Relaxed point defects in Sr4Ti3O10 (I4/mmm)

Each is one defect in a periodic cell, named by the atoms that it adds and removes. Nearby atoms may have rearranged, and its site needn't be the most stable one. Unless it was free, the lattice is the bulk crystal's, which may come from another functional.

One interstitial He atom (HeO20Sr8Ti6), relaxed in r2SCAN with the lattice free:
35
Lattice="3.9157 3.9163 0 -1.9606 1.9609 -14.062 -7.8422 7.8435 -28.124" pbc="T T T"
O -7.844 9.803 -38.287
O -5.886 11.761 -38.203
He -5.886 11.761 -35.194
O -7.695 7.828 -34.02
Sr -5.878 9.719 -33.825
Ti -3.933 11.763 -32.092
Sr -5.887 9.797 -30.076
O -4.026 11.808 -30.106
O -5.883 7.842 -28.232
O -3.925 9.8 -28.228
Ti -3.932 11.754 -28.157
Sr -5.877 5.886 -26.238
O -3.979 7.934 -26.209
O -3.922 5.881 -24.368
O -1.965 7.839 -24.292
Ti -3.928 7.847 -24.223
Sr -5.799 5.875 -22.489
O -3.905 7.695 -22.295
O -2.111 5.895 -19.958
Sr -3.928 4.005 -19.763
Ti -1.956 5.876 -18.03
O -1.965 7.839 -17.966
O -3.922 5.881 -17.881
Sr -3.918 3.926 -16.015
O -1.863 5.832 -16.044
Ti -1.957 5.886 -14.095
O -1.962 3.92 -14.028
O -0.004 5.879 -14.018
Sr -0.007 3.916 -12.176
O 2.01 5.784 -12.147
Ti 1.959 5.871 -10.161
Sr -0.086 3.926 -8.427
O -1.98 2.107 -8.233
O 1.956 3.918 -4.053
O -0.001 1.96 -3.96
